Relaxed structures: Pnma BaCu2S2(001) on Pnma BaCu2Se2(001)

1 cell of BaCu2S2(001) on 1 of BaCu2Se2(001), with [010] along [010]; the film is strained by +4.3% and +3.5% in the plane and −2.3% along its normal. The learned potential PET-MAD placed the film on the substrate, for up to three pairs of terminations. DFT then relaxed up to 6 Å on each side of the interface, with the rest of the substrate held and the rest of the film rigid, and the same atoms of each slab alone.

The interface (20 Ba, 40 Cu, 20 S and 20 Se atoms), relaxed in r2SCAN+rVV10:
100
Lattice="4.1754 0 0 0 9.5107 0 0 0 64" pbc="T T F"
Se 3.129 9.407 6.666
Ba 1.041 2.258 6.891
Se 3.132 4.642 8.248
Ba 1.041 7.338 8.162
Cu 3.133 0.481 8.999
Cu 1.044 4.056 9.656
Se 1.045 1.542 9.816
Cu 3.132 5.466 10.602
Se 3.132 7.985 10.556
Cu 1.047 8.923 11.395
Se 1.044 4.961 11.977
Ba 3.131 2.296 12.061
Ba 3.131 7.051 13.624
Se 1.044 0.206 13.709
Cu 1.044 4.232 14.333
Cu 3.131 0.739 15.065
Se 3.131 3.241 15.11
Se 1.044 6.269 15.951
Cu 1.044 8.771 15.996
Cu 3.131 5.279 16.728
Ba 1.044 2.459 17.437
Se 3.131 9.305 17.352
Ba 1.044 7.215 19
Se 3.131 4.549 19.085
Cu 3.131 0.523 19.709
Cu 1.044 4.016 20.44
Se 1.044 1.514 20.486
Se 3.131 7.997 21.327
Cu 3.131 5.495 21.372
Cu 1.044 8.987 22.104
Se 1.044 4.961 22.728
Ba 3.131 2.296 22.813
Ba 3.131 7.051 24.376
Se 1.044 0.206 24.46
Cu 1.044 4.232 25.085
Cu 3.131 0.739 25.816
Se 3.131 3.241 25.862
Se 1.044 6.269 26.703
Cu 1.044 8.771 26.748
Cu 3.131 5.279 27.479
Se 3.127 9.273 28.11
Ba 1.052 2.437 28.152
Se 3.169 4.536 29.789
Ba 1.09 7.201 29.785
Cu 3.099 0.485 30.471
Cu 1.119 3.961 31.089
Se 0.978 1.443 31.169
Cu 3.176 5.13 32.225
Se 3.246 7.795 32.231
Cu 2.152 0.318 32.926
Cu 0.192 2.762 33.083
S 1.096 4.828 33.287
Cu 1.209 7.25 33.449
Cu 0.019 9.202 34.362
S 3.064 1.662 34.522
Cu 0.993 2.027 35.38
Ba 3.124 5.11 35.668
S 0.955 7.674 35.776
Ba 2.976 0.16 37.321
S 0.919 2.944 37.459
Cu 0.897 6.922 38.002
Cu 2.981 3.492 38.63
S 2.983 5.931 38.647
Cu 0.896 1.817 39.5
S 0.895 8.886 39.485
Cu 2.984 7.977 40.206
S 2.986 2.467 40.736
Ba 0.896 5.126 40.81
Ba 0.894 0.363 42.365
S 2.985 7.227 42.435
Cu 2.982 3.214 42.967
S 0.895 4.132 43.689
Cu 0.895 6.572 43.673
S 2.983 1.177 44.526
Cu 2.979 8.244 44.546
Cu 0.894 2.087 45.247
S 0.893 7.594 45.778
Ba 2.982 4.937 45.854
Ba 2.984 0.189 47.408
S 0.896 2.836 47.482
Cu 0.897 6.849 48.013
Cu 2.981 3.492 48.716
S 2.983 5.931 48.733
Cu 0.896 1.817 49.586
S 0.895 8.886 49.571
Cu 2.984 7.977 50.291
S 2.986 2.467 50.822
Ba 0.896 5.126 50.896
Ba 0.894 0.293 52.421
S 2.987 7.206 52.514
Cu 2.979 3.239 53.029
S 0.896 4.193 53.789
Cu 0.898 6.645 53.791
S 2.984 1.159 54.481
Cu 2.975 8.194 54.661
Cu 0.888 2.219 55.167
S 0.896 7.61 55.926
Ba 2.98 4.879 56.061
Ba 2.989 0.543 57.297
S 0.897 2.785 57.375

The strained slab of Pnma BaCu2S2(001) alone (10 Ba, 20 Cu and 20 S atoms), relaxed in r2SCAN+rVV10:
50
Lattice="4.1754 0 0 0 9.5107 0 0 0 38.4" pbc="T T F"
S 1.542 4.421 7.135
Cu 3.85 3.268 7.247
Cu 1.206 6.385 7.917
S 3.118 1.393 8.184
Cu 0.247 9.202 8.552
Cu 1.058 2.042 9.043
Ba 3.243 4.875 9.744
S 1.102 7.589 9.705
Ba 2.975 0.238 11.207
S 1.007 2.834 11.329
Cu 0.902 6.925 11.941
Cu 2.994 3.47 12.568
S 2.996 5.908 12.585
Cu 0.909 1.794 13.439
S 0.908 8.864 13.423
Cu 2.997 7.955 14.144
S 2.998 2.445 14.674
Ba 0.908 5.104 14.748
Ba 0.906 0.341 16.303
S 2.997 7.205 16.373
Cu 2.995 3.192 16.905
S 0.908 4.11 17.628
Cu 0.907 6.55 17.612
S 2.996 1.155 18.465
Cu 2.992 8.222 18.484
Cu 0.907 2.065 19.185
S 0.905 7.572 19.717
Ba 2.995 4.915 19.792
Ba 2.997 0.167 21.346
S 0.909 2.813 21.421
Cu 0.91 6.827 21.951
Cu 2.994 3.47 22.654
S 2.996 5.908 22.671
Cu 0.909 1.794 23.525
S 0.908 8.864 23.509
Cu 2.997 7.955 24.23
S 2.998 2.445 24.76
Ba 0.908 5.104 24.834
Ba 0.907 0.271 26.359
S 3 7.184 26.452
Cu 2.991 3.216 26.967
S 0.908 4.171 27.728
Cu 0.911 6.623 27.729
S 2.997 1.137 28.419
Cu 2.988 8.171 28.6
Cu 0.901 2.197 29.106
S 0.908 7.588 29.865
Ba 2.993 4.857 29.999
Ba 3.002 0.521 31.235
S 0.909 2.762 31.314

The interface (20 Ba, 40 Cu, 20 S and 20 Se atoms), relaxed in r2SCAN+rVV10:
100
Lattice="4.1754 0 0 0 9.5107 0 0 0 64.8" pbc="T T F"
Se 1.049 6.055 6.835
Cu 1.041 8.428 7.328
Cu 3.136 5.602 7.801
Se 3.13 9.509 8.084
Ba 1.042 2.58 8.336
Se 3.135 4.534 10.027
Ba 1.044 7.178 10.009
Cu 3.132 0.508 10.475
Se 1.044 1.477 11.352
Cu 1.046 3.968 11.362
Se 3.131 7.997 12.23
Cu 3.131 5.495 12.275
Cu 1.044 8.987 13.007
Se 1.044 4.961 13.631
Ba 3.131 2.296 13.716
Ba 3.131 7.051 15.279
Se 1.044 0.206 15.363
Cu 1.044 4.232 15.988
Cu 3.131 0.739 16.719
Se 3.131 3.241 16.765
Se 1.044 6.269 17.605
Cu 1.044 8.771 17.651
Cu 3.131 5.279 18.382
Se 3.131 9.305 19.007
Ba 1.044 2.459 19.092
Se 3.131 4.549 20.739
Ba 1.044 7.215 20.655
Cu 3.131 0.523 21.364
Se 1.044 1.514 22.141
Cu 1.044 4.016 22.095
Cu 3.131 5.495 23.027
Se 3.131 7.997 22.981
Cu 1.044 8.987 23.758
Se 1.044 4.961 24.383
Ba 3.131 2.296 24.467
Ba 3.131 7.051 26.03
Se 1.044 0.206 26.115
Cu 1.044 4.232 26.74
Cu 3.131 0.739 27.471
Se 3.131 3.241 27.517
Se 1.03 6.257 28.387
Cu 1.04 8.75 28.402
Cu 3.115 5.328 29.185
Se 3.132 9.254 29.713
Ba 1.056 2.476 29.791
Se 3.159 4.459 31.461
Ba 1.049 7.238 31.535
Cu 3.201 0.6 31.933
Se 1.096 1.324 32.786
Cu 1.316 3.887 32.943
Cu 3.479 5.312 33.683
S 3.025 7.524 33.891
Cu 2.642 0.234 34.343
Cu 0.481 1.725 35.038
S 0.741 4.186 35.126
Cu 2.793 4.778 35.962
Ba 0.831 7.704 36.262
S 2.978 0.995 36.426
Ba 0.865 2.951 37.99
S 2.937 5.654 38.059
Cu 2.968 0.075 38.546
Cu 0.875 6.218 39.247
S 0.877 8.657 39.264
S 2.964 2.102 40.102
Cu 2.965 4.543 40.118
Cu 0.878 1.193 40.823
S 0.879 5.194 41.353
Ba 2.964 7.853 41.427
Ba 2.962 3.089 42.983
S 0.878 0.443 43.053
Cu 0.876 5.941 43.584
S 2.964 6.859 44.307
Cu 2.963 9.299 44.291
S 0.877 3.903 45.144
Cu 0.873 1.46 45.163
Cu 2.963 4.814 45.864
S 2.961 0.81 46.396
Ba 0.876 7.664 46.471
Ba 0.878 2.916 48.025
S 2.965 5.562 48.1
Cu 2.966 0.065 48.63
Cu 0.875 6.218 49.333
S 0.877 8.657 49.35
S 2.964 2.102 50.188
Cu 2.965 4.543 50.204
Cu 0.878 1.193 50.909
S 0.879 5.194 51.439
Ba 2.964 7.853 51.513
Ba 2.963 3.02 53.039
S 0.881 0.422 53.131
Cu 0.872 5.965 53.646
S 2.965 6.92 54.407
Cu 2.967 9.372 54.408
S 0.878 3.886 55.099
Cu 0.869 1.409 55.279
Cu 2.957 4.946 55.785
S 2.965 0.826 56.544
Ba 0.873 7.606 56.678
Ba 0.882 3.27 57.914
S 2.966 5.511 57.993

The interface (20 Ba, 40 Cu, 20 S and 20 Se atoms), relaxed in r2SCAN+rVV10:
100
Lattice="4.1754 0 0 0 9.5107 0 0 0 64.8" pbc="T T F"
Se 3.129 9.407 6.894
Ba 1.041 2.258 7.12
Ba 1.041 7.338 8.39
Se 3.132 4.642 8.476
Cu 3.133 0.481 9.228
Cu 1.044 4.056 9.885
Se 1.045 1.542 10.045
Cu 3.132 5.466 10.83
Se 3.132 7.985 10.785
Cu 1.047 8.923 11.624
Se 1.044 4.961 12.205
Ba 3.131 2.296 12.29
Se 1.044 0.206 13.938
Ba 3.131 7.051 13.853
Cu 1.044 4.232 14.562
Cu 3.131 0.739 15.293
Se 3.131 3.241 15.339
Se 1.044 6.269 16.18
Cu 1.044 8.771 16.225
Cu 3.131 5.279 16.956
Se 3.131 9.305 17.581
Ba 1.044 2.459 17.666
Ba 1.044 7.215 19.229
Se 3.131 4.549 19.313
Cu 3.131 0.523 19.938
Se 1.044 1.514 20.715
Cu 1.044 4.016 20.669
Cu 3.131 5.495 21.601
Se 3.131 7.997 21.555
Cu 1.044 8.987 22.332
Ba 3.131 2.296 23.041
Se 1.044 4.961 22.957
Ba 3.131 7.051 24.605
Se 1.044 0.206 24.689
Cu 1.044 4.232 25.314
Cu 3.131 0.739 26.045
Se 3.131 3.241 26.091
Se 1.044 6.269 26.931
Cu 1.044 8.771 26.977
Cu 3.131 5.279 27.708
Se 3.129 9.295 28.31
Ba 1.042 2.475 28.408
Ba 1.036 7.216 29.979
Se 3.127 4.558 30.072
Cu 3.125 0.537 30.634
Se 1.036 1.501 31.422
Cu 1.038 4.031 31.452
Se 3.12 8.022 32.282
Cu 3.114 5.49 32.388
Cu 1.031 9.019 33.138
S 1.026 4.946 33.598
Ba 3.121 2.319 33.688
S 1.029 0.218 35.34
Ba 3.105 7.046 35.254
Cu 1.023 4.231 35.836
Cu 3.111 0.776 36.516
S 3.11 3.267 36.56
S 1.016 6.184 37.384
Cu 0.999 8.652 37.433
Cu 3.104 5.191 38.101
S 3.102 9.243 38.63
Ba 1.02 2.379 38.699
S 3.108 4.481 40.333
Ba 1.017 7.127 40.263
Cu 3.106 0.468 40.864
S 1.019 1.386 41.587
Cu 1.018 3.826 41.571
Cu 3.103 5.498 42.443
S 3.107 7.941 42.424
Cu 1.018 8.852 43.144
S 1.016 4.848 43.676
Ba 3.106 2.191 43.751
Ba 3.108 6.953 45.305
S 1.019 0.089 45.38
Cu 1.021 4.103 45.91
Cu 3.104 0.746 46.613
S 3.107 3.184 46.63
S 1.019 6.14 47.468
Cu 1.02 8.581 47.484
Cu 3.108 5.23 48.189
S 3.109 9.232 48.719
Ba 1.019 2.38 48.793
Ba 1.017 7.127 50.349
S 3.108 4.481 50.419
Cu 3.106 0.468 50.95
S 1.019 1.386 51.673
Cu 1.018 3.826 51.657
Cu 3.103 5.498 52.529
S 3.107 7.941 52.51
Cu 1.018 8.852 53.23
S 1.013 4.869 53.689
Ba 3.1 2.364 53.84
Ba 3.09 6.7 55.305
S 1.055 0.017 55.54
Cu 3.154 0.595 56.395
S 3.111 2.878 56.932
Cu 1.021 3.711 56.977
Cu 0.998 8.127 57.175
Cu 3.11 5.016 57.879
S 1.015 6.099 57.927

The strained slab of Pnma BaCu2S2(001) alone (10 Ba, 20 Cu and 20 S atoms), relaxed in r2SCAN+rVV10:
50
Lattice="4.1754 0 0 0 9.5107 0 0 0 38.4" pbc="T T F"
S 0.942 4.609 7.095
Ba 3.053 2.358 7.252
Ba 2.983 6.714 8.36
S 1.117 9.463 8.427
Cu 0.917 4.169 9.335
Cu 2.654 0.528 10.008
S 2.986 3.109 10.043
Cu 0.601 8.588 10.499
S 0.922 6.165 10.699
Cu 3.035 5.178 11.431
S 3.14 9.191 12.046
Ba 0.894 2.308 12.114
Ba 1.011 7.144 13.626
S 3.102 4.498 13.696
Cu 3.1 0.485 14.228
Cu 1.012 3.843 14.935
S 1.013 1.403 14.95
Cu 3.096 5.515 15.807
S 3.1 7.958 15.787
Cu 1.011 8.869 16.508
S 1.01 4.865 17.04
Ba 3.1 2.208 17.115
S 1.013 0.106 18.743
Ba 3.102 6.97 18.669
Cu 1.014 4.12 19.274
Cu 3.098 0.762 19.977
S 3.1 3.201 19.994
S 1.012 6.157 20.832
Cu 1.014 8.598 20.848
Cu 3.102 5.247 21.553
S 3.103 9.249 22.083
Ba 1.013 2.397 22.157
Ba 1.011 7.144 23.712
S 3.102 4.498 23.782
Cu 3.1 0.485 24.314
S 1.013 1.403 25.036
Cu 1.012 3.843 25.021
Cu 3.096 5.515 25.893
S 3.1 7.958 25.873
Cu 1.011 8.869 26.594
S 1.007 4.886 27.053
Ba 3.094 2.381 27.203
Ba 3.084 6.717 28.668
S 1.049 0.034 28.903
Cu 3.148 0.613 29.759
S 3.105 2.895 30.296
Cu 1.015 3.728 30.341
Cu 0.991 8.144 30.539
Cu 3.104 5.033 31.243
S 1.009 6.117 31.291
